Relaxed structures: Au(111) on Bi2O3(010) (bismite structure)

The metal film is strained to fit the substrate, and the learned potential PET-MAD placed it. DFT then relaxed the substrate's upper half and the film's two nearest planes, with the rest of the film rigid.

The substrate's slab alone (48 Bi and 72 O atoms), relaxed in r2SCAN+rVV10:
120
Lattice="-2.2594 5.4016 0 -20.0915 -5.4016 0 0 0 35.9553" pbc="T T F"
O -15.852 -1.35 5.5
O -8.402 -1.35 5.5
O -3.211 4.052 5.5
Bi -17.469 -0.027 5.571
Bi -10.019 -0.028 5.571
Bi -2.568 -0.027 5.571
O -16.408 1.498 6.56
O -8.958 1.498 6.56
O -1.508 1.498 6.56
Bi -19.383 -2.929 6.684
Bi -11.932 -2.929 6.684
Bi -6.741 2.473 6.684
O -16.956 -4.035 6.834
O -11.765 1.366 6.834
O -4.314 1.366 6.834
Bi -15.464 -2.336 7.325
O -18.036 -1.137 7.316
O -10.586 -1.137 7.316
Bi -10.273 3.065 7.325
Bi -2.823 3.065 7.325
O -5.395 4.265 7.316
O -20.74 -1.447 7.411
O -13.289 -1.447 7.411
O -5.839 -1.447 7.411
O -19.206 -3.868 8.543
Bi -19.638 0.155 8.508
Bi -12.188 0.155 8.508
Bi -4.737 0.155 8.508
O -14.015 1.534 8.543
O -6.564 1.534 8.543
O -15.441 -3.952 9.518
O -10.25 1.45 9.518
O -2.799 1.45 9.518
Bi -15.983 0.109 9.622
Bi -8.533 0.109 9.622
Bi -1.083 0.109 9.622
O -17.101 -1.435 10.712
O -9.65 -1.435 10.712
O -4.46 3.967 10.712
Bi -19.284 -2.463 10.757
Bi -11.834 -2.463 10.757
Bi -6.643 2.938 10.757
O -21.753 -1.268 10.879
O -14.303 -1.268 10.879
O -6.852 -1.268 10.879
O -15.496 1.24 11.366
O -8.046 1.24 11.366
O -0.595 1.24 11.366
O -17.924 -3.975 11.466
Bi -15.756 -2.945 11.454
O -12.733 1.427 11.466
O -5.283 1.427 11.466
Bi -10.565 2.457 11.454
Bi -3.114 2.457 11.454
Bi -21.288 -0.121 12.61
Bi -13.838 -0.121 12.61
Bi -6.388 -0.121 12.61
O -19.55 -1.495 12.72
O -12.1 -1.495 12.72
O -6.909 3.907 12.72
O -15.828 -1.496 13.579
O -8.379 -1.499 13.58
O -3.187 3.905 13.578
Bi -17.581 -0.126 13.681
Bi -10.132 -0.127 13.683
Bi -2.682 -0.127 13.68
Bi -19.503 -2.956 14.819
Bi -12.052 -2.958 14.821
O -16.476 1.422 14.819
O -9.028 1.421 14.821
O -1.576 1.422 14.818
Bi -6.864 2.443 14.819
O -16.978 -4.171 14.915
O -11.789 1.229 14.916
O -4.34 1.23 14.913
O -18.049 -1.28 15.402
O -10.599 -1.28 15.404
O -5.41 4.121 15.401
Bi -15.574 -2.463 15.524
Bi -10.383 2.939 15.525
Bi -2.934 2.937 15.523
O -20.845 -1.443 15.556
O -13.395 -1.443 15.557
O -5.947 -1.444 15.554
O -19.197 -3.962 16.747
Bi -19.737 0.102 16.656
Bi -12.288 0.102 16.657
Bi -4.84 0.103 16.653
O -6.562 1.435 16.745
O -14.007 1.439 16.751
O -15.518 -3.893 17.757
Bi -15.951 0.137 17.779
Bi -8.502 0.138 17.785
Bi -1.05 0.138 17.77
O -10.327 1.514 17.759
O -2.878 1.506 17.751
O -17.051 -1.461 18.881
O -9.6 -1.458 18.886
O -4.409 3.937 18.862
Bi -19.232 -2.35 18.957
Bi -11.778 -2.35 18.964
O -21.799 -1.156 18.958
O -14.347 -1.16 18.961
O -6.899 -1.151 18.976
Bi -6.591 3.058 18.952
O -0.616 1.342 19.444
O -15.514 1.335 19.455
O -8.069 1.35 19.455
Bi -15.703 -2.948 19.604
Bi -10.509 2.454 19.609
Bi -3.062 2.454 19.597
O -17.909 -3.924 19.716
O -12.717 1.486 19.732
O -5.269 1.486 19.712
Bi -21.24 -0.045 20.703
Bi -13.792 -0.044 20.707
Bi -6.325 -0.035 20.709
O -19.637 -1.389 20.786
O -12.181 -1.376 20.784
O -6.96 4.041 20.768

The substrate's slab alone (48 Bi and 72 O atoms), relaxed in r2SCAN+rVV10:
120
Lattice="-2.2594 5.4016 0 -20.0915 -5.4016 0 0 0 35.9553" pbc="T T F"
O -15.852 -1.35 5.5
O -8.402 -1.35 5.5
O -3.211 4.052 5.5
Bi -17.469 -0.027 5.571
Bi -10.019 -0.028 5.571
Bi -2.568 -0.027 5.571
O -16.408 1.498 6.56
O -8.958 1.498 6.56
O -1.508 1.498 6.56
Bi -19.383 -2.929 6.684
Bi -11.932 -2.929 6.684
Bi -6.741 2.473 6.684
O -16.956 -4.035 6.834
O -11.765 1.366 6.834
O -4.314 1.366 6.834
Bi -15.464 -2.336 7.325
O -18.036 -1.137 7.316
O -10.586 -1.137 7.316
Bi -10.273 3.065 7.325
Bi -2.823 3.065 7.325
O -5.395 4.265 7.316
O -20.74 -1.447 7.411
O -13.289 -1.447 7.411
O -5.839 -1.447 7.411
O -19.206 -3.868 8.543
Bi -19.638 0.155 8.508
Bi -12.188 0.155 8.508
Bi -4.737 0.155 8.508
O -14.015 1.534 8.543
O -6.564 1.534 8.543
O -15.441 -3.952 9.518
O -10.25 1.45 9.518
O -2.799 1.45 9.518
Bi -15.983 0.109 9.622
Bi -8.533 0.109 9.622
Bi -1.083 0.109 9.622
O -17.101 -1.435 10.712
O -9.65 -1.435 10.712
O -4.46 3.967 10.712
Bi -19.284 -2.463 10.757
Bi -11.834 -2.463 10.757
Bi -6.643 2.938 10.757
O -21.753 -1.268 10.879
O -14.303 -1.268 10.879
O -6.852 -1.268 10.879
O -15.496 1.24 11.366
O -8.046 1.24 11.366
O -0.595 1.24 11.366
O -17.924 -3.975 11.466
Bi -15.756 -2.945 11.454
O -12.733 1.427 11.466
O -5.283 1.427 11.466
Bi -10.565 2.457 11.454
Bi -3.114 2.457 11.454
Bi -21.288 -0.121 12.61
Bi -13.838 -0.121 12.61
Bi -6.388 -0.121 12.61
O -19.55 -1.495 12.72
O -12.1 -1.495 12.72
O -6.909 3.907 12.72
O -15.813 -1.49 13.572
O -8.363 -1.49 13.572
O -3.172 3.912 13.572
Bi -17.567 -0.119 13.671
Bi -10.117 -0.119 13.671
Bi -2.666 -0.119 13.671
Bi -19.481 -2.949 14.81
Bi -12.031 -2.949 14.81
O -16.457 1.428 14.803
O -9.006 1.428 14.803
O -1.556 1.428 14.803
Bi -6.84 2.453 14.81
O -16.957 -4.165 14.906
O -11.766 1.236 14.906
O -4.316 1.236 14.906
O -18.03 -1.274 15.394
O -10.58 -1.274 15.394
O -5.389 4.127 15.394
Bi -15.553 -2.46 15.517
Bi -10.362 2.942 15.517
Bi -2.912 2.942 15.517
O -20.824 -1.439 15.554
O -13.374 -1.439 15.554
O -5.924 -1.439 15.554
Bi -19.712 0.107 16.649
Bi -12.261 0.107 16.649
Bi -4.811 0.107 16.649
O -19.17 -3.956 16.742
O -13.979 1.446 16.742
O -6.529 1.446 16.742
O -15.483 -3.89 17.741
O -10.292 1.512 17.741
O -2.842 1.512 17.741
Bi -15.916 0.146 17.766
Bi -8.465 0.146 17.766
Bi -1.015 0.146 17.766
Bi -19.187 -2.344 18.943
Bi -11.737 -2.344 18.943
O -17.011 -1.459 18.859
O -9.561 -1.459 18.859
Bi -6.546 3.058 18.943
O -4.37 3.942 18.859
O -21.76 -1.149 18.958
O -14.309 -1.149 18.958
O -6.859 -1.149 18.958
O -15.485 1.356 19.438
O -8.035 1.356 19.438
O -0.585 1.356 19.438
Bi -15.657 -2.94 19.592
Bi -10.467 2.462 19.593
Bi -3.016 2.462 19.592
O -17.872 -3.913 19.707
O -12.681 1.489 19.707
O -5.231 1.489 19.707
Bi -21.19 -0.037 20.698
Bi -13.739 -0.037 20.698
Bi -6.289 -0.037 20.698
O -19.57 -1.359 20.767
O -12.12 -1.359 20.767
O -6.929 4.042 20.767

The strained film alone (64 Au atoms), relaxed in r2SCAN+rVV10:
64
Lattice="-2.2594 5.4016 0 -20.0915 -5.4016 0 0 0 35.9553" pbc="T T F"
Au -19.273 -4.932 23.047
Au -14.533 -2.907 23.047
Au -17.468 -2.569 23.047
Au -20.403 -2.232 23.047
Au -6.857 -1.219 23.047
Au -9.792 -0.881 23.047
Au -12.728 -0.544 23.047
Au -15.663 -0.206 23.047
Au -18.598 0.132 23.047
Au -2.117 0.807 23.047
Au -5.052 1.144 23.047
Au -7.987 1.482 23.047
Au -10.922 1.82 23.047
Au -13.857 2.157 23.047
Au -3.247 3.508 23.047
Au -6.182 3.845 23.047
Au -17.702 -4.257 25.352
Au -20.637 -3.92 25.352
Au -10.027 -2.569 25.352
Au -12.962 -2.232 25.352
Au -15.897 -1.894 25.352
Au -18.832 -1.556 25.352
Au -21.767 -1.219 25.352
Au -5.286 -0.544 25.352
Au -8.221 -0.206 25.352
Au -11.156 0.132 25.352
Au -14.091 0.469 25.352
Au -17.026 0.807 25.352
Au -3.481 1.82 25.352
Au -6.416 2.157 25.352
Au -9.351 2.495 25.352
Au -4.61 4.52 25.352
Au -16.111 -3.576 27.634
Au -19.046 -3.238 27.634
Au -8.436 -1.888 27.634
Au -11.371 -1.55 27.634
Au -14.306 -1.213 27.634
Au -17.241 -0.875 27.634
Au -20.176 -0.537 27.634
Au -0.76 -0.2 27.634
Au -3.695 0.138 27.634
Au -6.63 0.475 27.634
Au -9.566 0.813 27.634
Au -12.501 1.151 27.634
Au -15.436 1.488 27.634
Au -1.89 2.501 27.634
Au -4.825 2.839 27.634
Au -7.76 3.176 27.634
Au -19.272 -4.926 30.001
Au -14.531 -2.901 30.001
Au -17.466 -2.563 30.001
Au -20.401 -2.225 30.001
Au -6.856 -1.213 30.001
Au -9.791 -0.875 30.001
Au -12.726 -0.537 30.001
Au -15.661 -0.2 30.001
Au -18.596 0.138 30.001
Au -2.115 0.813 30.001
Au -5.05 1.151 30.001
Au -7.985 1.488 30.001
Au -10.92 1.826 30.001
Au -13.856 2.163 30.001
Au -3.245 3.514 30.001
Au -6.18 3.851 30.001
